Relaxed surfaces of La3Pd3Se4 (I-43d)

Miller indices refer to the conventional cell with roughly a = 9.6 Å. A slab's termination, or an adsorbate's site, needn't be the most stable one. Unless it was free, the lattice is the bulk crystal's, which may come from another functional.

A (310) slab (24 La, 24 Pd and 32 Se atoms), relaxed in r2SCAN with the first 32 atoms held:
80
Lattice="9.6903 0 0 -4.8451 15.3216 0 0 0 27.6294" pbc="T T F"
La -2.423 8.044 12.033
La 0 11.874 12.033
Se 0.788 2.068 12.149
Se 4.057 7.163 12.186
Se 1.635 14.823 12.186
La 1.211 5.363 12.416
Pd 6.056 5.363 12.416
Se 4.057 3.563 12.647
Se -3.21 11.223 12.647
Se 0.788 8.657 12.684
La 7.268 2.681 12.8
La 4.845 14.173 12.8
Pd 4.845 1.149 13.566
Pd 2.423 12.64 13.566
Se -1.635 14.325 13.681
Pd -1.211 9.959 13.949
La 3.634 9.959 13.949
Se -1.635 5.593 14.217
Pd 0 3.447 14.332
Pd 2.423 7.278 14.332
La 2.423 1.915 15.098
La 4.845 5.746 15.098
Se 0.788 11.261 15.213
Se 8.903 1.034 15.251
Se 6.48 8.695 15.251
Pd -3.634 14.556 15.481
La 1.211 14.556 15.481
Se 5.633 2.529 15.749
Se 1.635 5.095 15.711
Se 4.057 12.755 15.711
La 0 8.044 15.864
La -2.423 11.874 15.864
Pd 7.32 4.808 7.129
La 7.229 7.448 8.047
Se -0.006 13.431 8.029
Se 2.973 2.423 8.177
Se 5.102 9.761 8.201
Pd 4.906 0.627 8.487
La -0.05 3.509 8.793
La -2.443 11.881 8.816
Se 7.122 1.765 8.934
La 5.256 4.181 9.116
Se 1.922 5.82 9.347
La 2.598 14.099 9.251
Se -0.545 9.549 9.352
Pd 1.02 11.572 9.468
Se -4.106 14.476 9.714
La 2.688 8.69 9.84
Pd 5.297 6.953 9.935
Pd -0.275 7.134 10.003
Pd 2.382 3.466 10.519
La 3.399 0.574 10.693
Pd 5.495 9.987 10.688
Se -1.551 5.086 10.79
Pd 8.536 1.077 10.915
Se 3.056 11.587 11.119
Pd -2.385 13.26 11.276
Pd 7.324 6.389 16.628
Pd 4.939 10.37 16.556
Se 3.132 8.361 16.787
Pd 3.732 3.79 16.979
La -1.025 3.806 17.216
Pd 7.295 1.128 17.318
Se -1.937 14.953 17.442
La 2.241 11.273 17.927
Pd -0.581 12.837 17.854
Pd 1.614 2.533 18.003
Se 5.339 5.527 18.228
Pd 1.135 8.35 18.333
Se -0.786 10.301 18.253
La 6.411 8.551 18.49
Se 1.673 14.198 18.522
La 4.799 15.3 18.453
Se -0.69 6.531 18.72
La 2.243 5.348 18.84
La 4.651 1.715 18.889
Se 5.032 11.132 19.036
Se 7.566 2.297 19.613
Pd 0.245 2.224 20.21
Se 2.582 2.95 20.679

A (310) slab (24 La, 24 Pd and 32 Se atoms), relaxed in r2SCAN with the first 32 atoms held:
80
Lattice="9.6903 0 0 -4.8451 15.3216 0 0 0 27.7822" pbc="T T F"
La 2.423 1.915 12.301
La 4.845 5.746 12.301
Se 0.788 11.261 12.416
Se 8.903 1.034 12.454
Se 6.48 8.695 12.454
Pd -3.634 14.556 12.684
La 1.211 14.556 12.684
Se 1.635 5.095 12.915
Se 4.057 12.755 12.915
Se 5.633 2.529 12.952
La 0 8.044 13.067
La -2.423 11.874 13.067
Pd 7.268 6.512 13.834
Pd 4.845 10.342 13.834
Se 3.21 8.197 13.949
La -1.211 3.83 14.217
Pd 3.634 3.83 14.217
Se -1.635 14.786 14.484
Pd 7.268 1.149 14.6
Pd 0 12.64 14.6
La 2.423 11.108 15.366
La 4.845 14.939 15.366
Se 1.635 2.566 15.518
Se 5.633 5.132 15.481
Se -0.788 10.227 15.518
Pd 1.211 8.427 15.749
La 6.056 8.427 15.749
Se -0.788 6.627 15.979
Se 5.633 11.721 16.017
Se 1.635 14.288 15.979
La 4.845 1.915 16.132
La 2.423 5.746 16.132
Pd -1.692 13.669 7.21
Se -1.457 5.211 8.03
Se 3.061 11.568 8.52
La 3.277 0.655 8.624
Pd 4.951 9.702 8.921
Se -2.339 10.484 8.857
La -3.943 12.974 8.949
Pd 5.896 4.816 9.001
Se 0.668 2.27 9.175
La 0.176 12.246 9.244
Se 1.54 15.046 9.449
La 1.268 5.356 9.502
Se 4.227 7.263 9.538
La -2.387 7.579 9.506
La 7.426 2.692 9.847
Se 3.915 3.636 9.899
Se 0.636 8.35 10.023
Pd 0.382 0.003 10.186
Pd 3.164 13.258 10.559
Pd 4.924 1.294 10.866
Se -1.684 13.977 10.941
La 3.366 10.027 11.108
Pd -1.228 10.095 11.201
Pd 0.127 3.465 11.493
Pd 2.445 7.196 11.538
Se -1.677 5.465 11.604
Pd 0.115 4.213 16.836
Pd 2.444 0.471 16.936
Se 7.984 2.226 17.144
Se 3.216 8.557 17.329
La -1.365 13 17.34
Pd 3.812 12.623 17.565
Pd -2.331 10.333 17.832
La 7.148 5.147 18.255
Pd 4.619 6.703 18.347
Se 4.016 4.235 18.489
Se -4.236 14.618 18.463
La 0.158 8.719 18.626
Pd 5.969 2.37 18.685
Se 1.623 11.82 18.661
La 1.573 2.564 18.811
La 2.446 15.072 18.794
Se 6.689 8.057 19.014
Se 4.075 0.615 19.136
Se 0.402 5.419 19.124
La 4.672 10.272 19.178
Pd 0.196 13.658 19.583
Pd 1.957 9.955 20.321

A (100) slab (18 La, 18 Pd and 24 Se atoms), relaxed in r2SCAN with the first 24 atoms held:
60
Lattice="9.6903 0 0 0 9.6903 0 0 0 30.1754" pbc="T T F"
Pd 2.423 1.211 12.665
Pd 7.268 3.634 12.665
La 2.423 6.056 12.665
La 7.268 8.479 12.665
Se 5.633 5.633 13.453
Se 4.057 8.903 13.453
La 4.845 2.423 13.876
Pd 0 7.268 13.876
Se 8.055 1.635 14.3
Se 1.635 3.21 14.3
La 1.211 0 15.088
Pd 6.056 0 15.088
Pd 3.634 4.845 15.088
La 8.479 4.845 15.088
Se 1.635 6.48 15.875
Se 8.055 8.055 15.875
Pd 0 2.423 16.299
La 4.845 7.268 16.299
Se 4.057 0.788 16.723
Se 5.633 4.057 16.723
La 7.268 1.211 17.51
La 2.423 3.634 17.51
Pd 7.268 6.056 17.51
Pd 2.423 8.479 17.51
Pd 4.968 2.485 7.974
La 7.462 1.455 8.147
Se 8.944 4.039 8.536
Pd 7.469 6.059 8.549
Se 0.87 0.472 8.679
Se 6.608 8.243 9.377
Pd 1.564 4.53 9.518
La 0.273 7.181 9.462
Se 3.23 6.553 9.63
La 3.778 0.459 9.889
La 5.685 4.592 10.098
Pd 8.598 0.02 10.4
Se 6.602 1.677 11.103
Se 3.179 3.195 11.164
La 0.122 2.605 11.283
Pd 4.825 7.733 11.308
Se 8.966 5.627 12.009
Se 0.799 8.923 12.038
Se 0.799 0.767 18.138
Se 8.966 4.063 18.166
Pd 4.825 1.957 18.867
La 0.122 7.086 18.892
Se 3.179 6.495 19.011
Se 6.602 8.013 19.072
Pd 8.598 9.671 19.776
La 5.685 5.098 20.078
La 3.778 9.232 20.286
Se 3.23 3.137 20.545
La 0.273 2.509 20.713
Pd 1.564 5.16 20.658
Se 6.608 1.447 20.799
Se 0.87 9.218 21.496
Pd 7.469 3.632 21.626
Se 8.944 5.652 21.64
La 7.462 8.235 22.029
Pd 4.968 7.205 22.202

A (210) slab (30 La, 30 Pd and 40 Se atoms), relaxed in r2SCAN with the first 30 atoms held:
100
Lattice="9.6903 0 0 0 21.6681 0 0 0 26.4208" pbc="T T F"
Se 8.055 13.027 11.396
La 4.845 4.334 11.585
Pd 0 15.168 11.585
Se 5.633 1.057 11.775
Se 1.635 3.602 12.1
Se 6.48 7.232 12.154
Se 0.788 9.777 12.479
La 0 6.5 12.669
Pd 4.845 17.334 12.669
Se 3.21 19.475 12.858
Pd 3.634 2.167 13.21
La 8.479 2.167 13.21
Pd 7.268 4.875 13.21
La 7.268 10.292 13.21
Se 4.057 11.186 13.184
La 1.211 13.001 13.21
Pd 6.056 13.001 13.21
Se 4.057 14.815 13.237
La 7.268 15.709 13.21
Pd 7.268 21.126 13.21
Se 3.21 6.527 13.563
Pd 4.845 8.667 13.752
La 0 19.501 13.752
Se 0.788 16.224 13.942
Se 1.635 0.731 14.32
Se 6.48 18.77 14.267
Se 5.633 3.277 14.646
La 4.845 0 14.836
Pd 0 10.834 14.836
Se 8.055 12.974 15.025
Pd 7.501 12.868 7.811
Se 6.712 20.303 7.927
Se 0.251 1.459 8.008
La 9.675 20.129 8.492
Pd 4.405 21.414 8.648
Se 4.037 2.316 8.692
Se 2.953 10.638 8.663
La 1.601 4.145 8.811
Pd 4.807 8.691 8.795
Se 4.123 6.174 8.901
Pd 5.888 4.208 8.964
La 7.046 1.462 9.057
La 8.161 15.101 9.072
Pd 7.613 18.211 9.081
Se 2.923 19.367 9.134
La 7.243 6.804 9.241
Se 7.01 9.839 9.203
La 9.641 11.301 9.332
Pd 4.053 14.701 9.498
Se 0.574 7.145 9.618
La 5.208 12.276 9.918
Se 1.673 13.91 9.909
Se 5.714 16.412 10.236
Pd 0.227 2.171 10.495
Se 7.923 4.121 10.554
La 5.786 19.679 10.841
La 2.624 0.581 10.853
Pd 2.432 5.825 10.996
La 3.334 8.631 11.026
La 2.528 16.8 11.039
Se 9.093 17.684 11.026
Pd 8.52 8.932 11.079
Pd 2.413 11.494 11.086
Pd 1.249 19.646 11.112
Se 8.958 21.392 11.177
Se 8.958 4.609 15.244
Pd 1.249 6.355 15.308
Pd 2.413 14.508 15.334
Pd 8.52 17.07 15.342
Se 9.093 8.318 15.394
La 2.528 9.202 15.382
La 3.334 17.371 15.395
Pd 2.432 20.177 15.424
La 2.624 3.752 15.568
La 5.786 6.322 15.579
Se 7.923 0.213 15.867
Pd 0.227 2.162 15.926
Se 5.714 9.59 16.185
Se 1.673 12.092 16.511
La 5.208 13.726 16.503
Se 0.574 18.856 16.802
Pd 4.053 11.3 16.923
La 9.641 14.701 17.089
Se 7.01 16.162 17.218
La 7.243 19.197 17.18
Se 2.923 6.635 17.287
Pd 7.613 7.79 17.34
La 8.161 10.901 17.349
La 7.046 2.872 17.364
Pd 5.888 0.126 17.457
Se 4.123 19.828 17.52
La 1.601 0.189 17.61
Pd 4.807 17.311 17.625
Se 4.037 2.018 17.729
Pd 4.405 4.588 17.772
Se 2.953 15.364 17.758
La 9.675 5.873 17.929
Se 0.251 2.875 18.413
Se 6.712 5.699 18.494
Pd 7.501 13.134 18.61

A (110) slab (12 La, 12 Pd and 16 Se atoms), relaxed in r2SCAN with the first 15 atoms held:
40
Lattice="8.392 0 0 -2.7973 7.9121 0 0 0 28.745" pbc="T T F"
Se -0.455 5.291 11.845
La 3.497 0.495 12.103
Pd -2.098 7.418 12.103
Se 5.14 3.264 12.959
Se 3.741 7.22 12.959
Pd -0.699 3.462 13.816
La 2.098 4.451 13.816
Se 0.944 1.335 14.073
Pd 3.497 1.978 14.672
La -2.098 5.934 14.672
Se 0.944 7.269 15.271
La 6.294 1.484 15.529
Pd 3.497 6.429 15.529
Se -0.034 3.956 16.385
Se 4.162 3.956 16.385
Pd -0.207 3.255 7.941
Se 5.424 3.439 8.012
La 2.642 2.188 8.131
Pd 6.338 5.747 8.066
La 0.628 5.604 8.882
Se -1.495 7.816 9.425
Se 2.676 7.832 9.534
Pd 4.975 2.474 10.429
La 4.822 5.459 10.434
La -0.612 2.026 10.728
Se 2.33 3.32 10.794
Pd 2.059 6.005 11.396
Pd -0.649 6.372 17.215
Se 5.199 7.289 17.365
La 2.413 1.436 17.546
Pd -0.495 1.916 17.941
La 2.126 5.461 18.278
Se 5.241 1.609 18.915
La 6.292 4.476 19.011
Pd 3.361 3.18 19.76
Se -0.395 6.976 19.764
Se 0.752 3.062 19.945
Pd 2.397 7.376 20.19
La 8.035 0.222 20.303
Se 4.019 5.473 20.849

A (211) slab (18 La, 18 Pd and 24 Se atoms), relaxed in r2SCAN with the first 26 atoms held:
60
Lattice="8.392 0 0 0 13.7041 0 0 0 27.4595" pbc="T T F"
Se 3.741 0 11.727
Se 7.937 6.852 11.727
Se 5.14 9.164 11.776
Se 0.944 11.392 11.776
Pd 6.294 0.857 11.925
Pd 2.098 5.996 11.925
Se 2.763 3.426 12.419
Se 6.959 3.426 12.419
La 0.699 0.857 12.914
La 4.895 5.996 12.914
Se 2.343 7.966 13.754
Se 6.539 12.59 13.754
La 7.693 9.422 13.903
La 3.497 11.135 13.903
La 4.895 1.713 14.397
La 0.699 5.139 14.397
Pd 4.895 8.565 14.397
Pd 0.699 11.991 14.397
Pd 2.098 2.57 14.892
Pd 6.294 4.283 14.892
Se 2.343 0 15.683
Se 7.937 2.312 15.732
Se 3.741 4.54 15.732
Se 6.539 6.852 15.683
Pd 0.699 7.709 15.881
Pd 4.895 12.848 15.881
Se 2.637 1.996 8.049
Se 6.833 4.856 8.049
Pd 3.576 8.211 8.228
Pd 7.772 12.345 8.228
Se 8.226 9.863 8.469
Se 4.03 10.693 8.469
La 6.142 7.633 9.026
La 1.946 12.923 9.026
Se 7.465 0.897 9.473
Se 3.269 5.955 9.473
La 5.075 2.798 9.605
La 0.879 4.055 9.605
La 2.028 8.645 10.483
La 6.224 11.911 10.483
Pd 2.23 1.755 10.57
Pd 6.426 5.097 10.57
Pd 7.643 9.429 11.011
Pd 3.447 11.128 11.011
Se 1.366 10.247 16.275
Se 5.562 10.309 16.275
La 3.527 7.909 17.114
La 7.723 12.647 17.114
Se 5.113 1.06 17.763
La 2.335 2.438 17.84
La 6.531 4.414 17.84
Se 0.917 5.792 17.763
Pd 7.847 1.694 18.151
Pd 3.651 5.158 18.151
La 7.175 8.715 18.338
La 2.979 11.841 18.338
Pd 4.183 9.335 19.31
Pd 8.379 11.221 19.31
Se 1.11 0.313 19.505
Se 5.306 6.539 19.505
